Relaxed point defects in InO2H (Pmn21)

Each is one defect in a periodic cell, named by the atoms that it adds and removes. Nearby atoms may have rearranged, and its site needn't be the most stable one. Unless it was free, the lattice is the bulk crystal's, which may come from another functional.

O in place of one In atom (H20In19O41, charge -2, atomic moments summing to 0.9 μB), relaxed in r2SCAN:
80
Lattice="-6.5869 4.6047 5.294 -6.5869 4.6047 -5.294 -9.8804 -4.6047 0" pbc="T T T"
H -8.247 3.769 -5.122
O -14.609 -0.136 -4.424
O -8.472 4.449 -4.435
O -6.572 2.185 -3.384
O -9.872 2.135 -3.305
O -13.157 2.175 -3.315
O -16.486 2.305 -3.306
H -16.471 1.359 -3.009
In -11.518 -1.209 -2.783
In -14.799 3.422 -2.69
H -6.555 0.962 -2.57
In -11.507 3.322 -2.601
In -8.189 3.388 -2.608
In -4.964 3.384 -2.581
H -13.163 0.914 -2.497
H -9.897 0.916 -2.509
H -13.137 5.519 -2.536
H -9.9 5.505 -2.472
O -6.578 0.116 -1.963
O -16.457 0.018 -1.878
O -9.911 0.047 -1.915
O -13.115 0.08 -1.881
O -16.496 4.715 -1.895
O -13.138 4.681 -1.903
O -9.905 4.683 -1.868
O -11.706 -2.182 -0.809
O -7.94 -2.049 -0.798
O -14.804 6.974 -0.76
O -4.928 2.331 -0.683
O -18.141 2.423 -0.683
O -14.812 2.444 -0.748
O -11.489 2.384 -0.684
O -8.257 2.391 -0.722
O -11.51 6.972 -0.745
O -10.449 -2.66 -0.561
H -8.167 -1.317 -0.149
In -16.459 1.199 -0.096
In -6.643 1.185 0.014
In -13.184 1.291 -0.004
In -16.439 5.898 0.021
In -13.16 5.879 -0.005
H -5.002 -1.008 0.14
H -14.786 -0.941 0.114
In -3.361 1.115 0.107
In -9.844 1.201 0.054
H -18.08 3.681 0.067
H -14.823 3.692 0.084
H -8.266 3.679 0.097
In -19.796 5.816 0.059
In -9.896 5.861 0.055
H -11.585 -0.829 0.169
H -11.505 3.683 0.154
H -21.382 3.763 0.198
O -14.779 -0.092 0.694
O -18.068 4.535 0.671
O -14.808 4.524 0.707
O -8.265 4.511 0.706
O -5.025 -0.166 0.767
O -11.553 -0.064 0.788
O -8.266 -0.037 0.787
O -11.533 4.513 0.755
O -16.469 2.223 1.829
O -6.575 2.134 1.924
O -13.174 2.197 1.912
O -9.912 2.224 1.946
O -3.303 2.211 1.944
O -9.871 6.767 1.989
In -8.222 3.341 2.64
In -14.839 3.364 2.603
In -11.561 -1.238 2.709
In -11.548 3.36 2.695
In -4.963 3.352 2.655
H -16.462 0.859 2.792
H -13.185 0.928 2.771
H -9.906 0.938 2.793
H -9.878 5.516 2.82
O -6.591 4.577 3.243
O -13.187 0.1 3.382
O -9.883 4.667 3.412
O -11.524 2.396 4.604

O in place of one In atom (H20In19O41, charge +2, atomic moments summing to 0.8 μB), loosely relaxed in r2SCAN:
80
Lattice="-6.5869 4.6047 5.294 -6.5869 4.6047 -5.294 -9.8804 -4.6047 0" pbc="T T T"
H -8.308 3.651 -5.119
O -8.414 4.391 -4.446
O -9.926 2.08 -3.386
O -6.575 2.147 -3.345
O -13.251 2.182 -3.346
H -9.931 1.235 -2.8
In -11.45 -1.192 -2.726
H -16.407 0.734 -2.66
In -4.88 3.242 -2.639
In -11.559 3.346 -2.624
In -8.229 3.324 -2.629
In -14.755 3.506 -2.594
H -13.185 0.861 -2.503
H -6.6 0.931 -2.51
H -9.867 5.493 -2.462
O -16.405 0.047 -1.965
O -16.49 4.561 -2.008
O -13.135 0.02 -1.916
O -9.903 0.002 -1.898
O -6.608 0.09 -1.892
O -13.104 4.748 -1.896
O -9.895 4.657 -1.883
O -8.031 -2.076 -0.76
O -18.108 2.345 -0.758
O -14.842 2.394 -0.789
O -14.828 6.936 -0.754
O -4.845 2.331 -0.696
O -11.522 2.426 -0.721
O -8.222 2.398 -0.732
O -11.47 6.981 -0.719
O -11.337 -2.293 -0.499
In -16.482 5.767 -0.159
In -9.884 1.209 -0.118
In -16.451 1.229 0.015
In -13.189 1.301 -0.01
In -6.572 1.253 0.015
In -13.196 5.832 0.042
O -10.168 -2.707 0.108
H -5.004 -1.017 0.124
H -14.752 -0.929 0.071
In -3.332 1.074 0.144
H -18.107 3.615 0.058
H -8.21 3.631 0.125
H -14.843 3.653 0.058
H -11.505 3.698 0.136
H -22.108 4.402 0.148
In -19.78 5.755 0.062
In -9.815 5.79 0.079
H -8.21 -0.851 0.151
H -11.583 -0.797 0.198
O -18.104 4.472 0.645
O -14.795 -0.087 0.658
O -21.289 4.293 0.678
O -14.845 4.498 0.657
O -8.194 4.463 0.741
O -5.015 -0.184 0.754
O -11.565 0.002 0.772
O -8.256 -0.048 0.764
O -11.503 4.523 0.758
O -10.085 -2.38 1.406
O -16.452 2.171 1.926
O -13.196 2.244 1.909
O -9.876 2.178 1.906
O -6.558 2.155 1.94
O -3.289 2.229 1.953
O -9.763 6.746 1.999
H -9.88 1.312 2.437
In -14.863 3.431 2.569
In -4.946 3.422 2.596
In -11.628 -1.126 2.727
In -11.567 3.384 2.693
In -8.165 3.391 2.707
H -13.227 1.012 2.758
H -6.523 1.003 2.757
H -9.826 5.488 2.833
H -16.42 0.86 2.953
O -16.407 -0.023 3.424
O -13.237 0.164 3.365
O -9.86 4.643 3.425
O -11.565 2.368 4.574

In in place of one O atom (H20In21O39, charge +5), relaxed in r2SCAN:
80
Lattice="-6.5869 4.6047 5.294 -6.5869 4.6047 -5.294 -9.8804 -4.6047 0" pbc="T T T"
O -8.296 4.426 -4.569
O -14.749 -0.14 -4.479
O -6.588 2.199 -3.36
O -13.067 2.235 -3.346
O -9.893 2.211 -3.169
O -16.46 2.692 -3.172
H -9.912 1.355 -2.651
In -8.135 3.515 -2.682
In -11.572 -1.229 -2.568
In -4.895 3.367 -2.635
In -11.58 3.581 -2.588
H -16.354 1.018 -2.522
H -6.629 1 -2.525
In -14.595 3.326 -2.48
H -9.905 5.547 -2.479
H -13.067 0.916 -2.438
O -16.396 0.21 -1.952
O -6.631 0.154 -1.877
O -9.859 4.717 -1.862
O -13.124 0.118 -1.807
O -13.222 4.775 -1.821
O -9.887 0.02 -1.643
O -8.051 2.568 -0.773
O -11.371 -2.393 -0.708
O -8.351 -2.319 -0.668
O -4.815 2.448 -0.706
O -11.623 2.533 -0.703
O -14.924 6.975 -0.729
O -11.519 7.015 -0.704
O -18.119 2.43 -0.58
O -14.888 2.516 -0.588
In -9.82 1.728 -0.291
In -9.841 -3.994 -0.13
H -14.945 7.83 -0.117
H -11.451 7.835 -0.082
In -16.463 1.229 0.021
In -3.238 1.174 0.02
In -6.467 1.342 -0.049
H -14.743 -0.88 0.068
H -4.952 -0.937 0.148
In -13.224 1.375 0.083
H -8.123 3.736 0.083
In -19.8 5.786 0.101
In -13.196 5.778 0.072
In -9.87 5.82 0.106
In -9.92 -1.147 0.168
H -18.086 3.652 0.226
H -14.94 3.713 0.201
H -11.58 3.734 0.184
In -16.549 5.896 0.217
H -7.701 -0.755 0.315
H -12.21 -0.8 0.428
O -14.809 -0.053 0.696
O -4.933 -0.098 0.717
O -8.212 4.529 0.743
O -8.112 -0.006 0.815
O -18.08 4.506 0.825
O -11.517 4.537 0.823
O -14.944 4.578 0.805
O -11.713 -0.089 0.893
O -9.874 2.167 1.838
O -6.637 2.151 1.935
O -3.374 2.164 1.934
O -16.461 2.208 1.987
O -13.183 2.246 2.018
O -9.847 6.755 2.01
H -9.852 1.335 2.335
H -16.453 1.348 2.55
H -6.656 1.311 2.561
In -4.96 3.412 2.585
In -8.231 3.476 2.644
In -14.804 3.409 2.724
In -11.746 -1.347 2.845
H -13.161 0.947 2.828
In -11.591 3.432 2.756
H -9.901 5.54 2.777
O -16.446 -0.012 3.226
O -13.197 0.105 3.431
O -9.9 4.653 3.365
O -11.514 2.293 4.566

In in place of one O atom (H20In21O39, charge +2, atomic moments summing to 0.7 μB), loosely relaxed in r2SCAN:
80
Lattice="-6.5869 4.6047 5.294 -6.5869 4.6047 -5.294 -9.8804 -4.6047 0" pbc="T T T"
H -8.884 3.644 -5.027
O -14.4 -0.174 -4.469
O -8.635 4.416 -4.464
O -6.586 2.45 -3.594
O -13.203 2.231 -3.346
O -9.933 2.172 -3.319
In -11.56 3.433 -2.664
In -11.556 -1.146 -2.618
H -16.48 0.841 -2.581
H -6.551 0.967 -2.604
In -8.309 3.336 -2.566
In -4.869 3.35 -2.574
In -14.779 3.48 -2.59
H -13.212 0.981 -2.51
H -9.914 0.968 -2.529
H -9.865 5.544 -2.504
O -6.562 0.189 -1.989
O -16.476 0.097 -1.942
O -9.884 0.113 -1.902
O -13.185 0.167 -1.864
O -13.163 4.673 -1.949
O -9.898 4.73 -1.891
O -16.465 4.751 -1.895
O -11.574 -2.052 -0.691
O -8.177 -2.06 -0.691
O -18.132 2.419 -0.717
O -14.901 2.45 -0.71
O -8.22 2.425 -0.704
O -11.521 2.508 -0.678
O -4.981 2.464 -0.7
O -14.708 6.989 -0.728
O -11.609 7.016 -0.735
In -13.145 5.575 -0.058
In -6.582 1.242 -0.035
In -16.507 1.251 0.002
In -13.214 1.344 0.029
In -9.889 1.294 0.013
In -3.315 1.356 0.004
H -11.486 3.512 0.033
In -9.908 5.844 0.032
In -16.437 5.878 0.03
In -19.698 5.978 0.011
In -13.163 8.567 0.006
H -14.841 -0.848 0.102
H -11.672 -0.764 0.13
H -8.13 -0.814 0.101
H -4.904 -0.85 0.097
H -14.909 3.64 0.128
H -18.088 3.73 0.145
H -8.227 3.7 0.1
H -20.737 3.652 0.27
In -9.884 -2.479 0.529
O -14.847 -0.025 0.713
O -8.227 0.002 0.73
O -4.961 -0.024 0.706
O -11.48 4.486 0.734
O -8.226 4.532 0.706
O -11.573 0.037 0.764
O -18.049 4.549 0.751
O -14.866 4.488 0.752
O -6.569 2.138 1.916
O -9.858 2.207 1.935
O -3.262 2.279 1.939
O -16.481 2.17 2.002
O -13.195 2.258 1.956
O -9.833 6.796 1.958
H -6.567 1.282 2.526
H -16.482 1.325 2.605
In -11.498 3.388 2.64
In -8.249 3.393 2.619
In -4.91 3.412 2.613
In -11.555 -1.126 2.731
In -14.811 3.426 2.685
H -13.189 0.993 2.786
H -9.873 0.987 2.772
H -9.835 5.536 2.784
O -6.584 4.567 3.284
O -13.178 0.167 3.412
O -9.865 4.713 3.409
O -11.46 2.472 4.573

In in place of one O atom (H20In21O39, charge +4, atomic moments summing to 0.7 μB), loosely relaxed in r2SCAN:
80
Lattice="-6.5869 4.6047 5.294 -6.5869 4.6047 -5.294 -9.8804 -4.6047 0" pbc="T T T"
O -8.273 4.415 -4.56
O -14.769 -0.136 -4.452
O -6.577 2.166 -3.357
O -9.922 2.141 -3.337
O -13.25 2.318 -3.308
H -9.938 1.316 -2.793
In -8.18 3.428 -2.717
In -11.566 -1.235 -2.572
H -16.26 0.846 -2.599
In -4.878 3.301 -2.646
In -11.585 3.494 -2.645
H -6.614 0.95 -2.514
H -9.829 5.528 -2.49
H -13.173 0.915 -2.446
In -14.72 3.567 -2.435
O -16.402 0.128 -1.956
O -16.496 4.645 -1.984
O -6.61 0.119 -1.868
O -9.861 4.683 -1.912
O -13.149 0.107 -1.837
O -13.127 4.83 -1.839
O -9.905 -0.07 -1.593
O -11.38 -2.449 -0.758
O -8.076 2.506 -0.806
O -8.373 -2.345 -0.684
O -4.791 2.415 -0.707
O -14.892 2.466 -0.668
O -11.59 2.505 -0.745
O -14.877 6.96 -0.745
O -11.497 7.013 -0.701
O -18.119 2.379 -0.632
In -9.84 -4.076 -0.206
In -9.823 1.618 -0.249
In -16.556 5.732 -0.069
H -14.944 7.789 -0.133
H -11.414 7.828 -0.084
H -14.73 -0.88 0.049
In -16.463 1.213 -0.007
In -3.218 1.152 0.049
In -6.454 1.326 -0.046
In -13.228 1.389 0.035
H -8.13 3.696 0.036
H -4.931 -0.962 0.125
In -13.177 5.772 0.085
In -9.851 5.787 0.071
H -18.15 3.639 0.242
H -14.912 3.688 0.212
H -11.552 3.715 0.155
In -19.828 5.826 0.153
In -9.959 -1.281 0.261
H -7.742 -0.757 0.277
H -12.27 -0.814 0.471
O -14.797 -0.061 0.674
O -4.913 -0.107 0.714
O -8.198 4.486 0.699
O -11.728 -0.086 0.848
O -8.15 -0.008 0.774
O -18.13 4.491 0.82
O -14.906 4.538 0.801
O -11.501 4.513 0.799
O -9.884 2.13 1.84
O -13.092 -2.357 1.942
O -6.576 2.103 1.929
O -16.459 2.192 1.954
O -13.203 2.243 1.984
O -9.825 6.732 1.978
H -9.896 1.256 2.407
H -16.454 1.322 2.505
In -8.216 3.382 2.586
In -4.916 3.367 2.553
H -6.561 1.185 2.662
In -14.817 3.406 2.729
In -11.571 3.377 2.738
H -9.866 5.466 2.784
In -11.651 -1.111 2.92
H -13.249 0.979 2.852
O -6.56 4.547 3.157
O -9.87 4.601 3.365
O -13.282 0.147 3.467
O -11.578 2.359 4.619
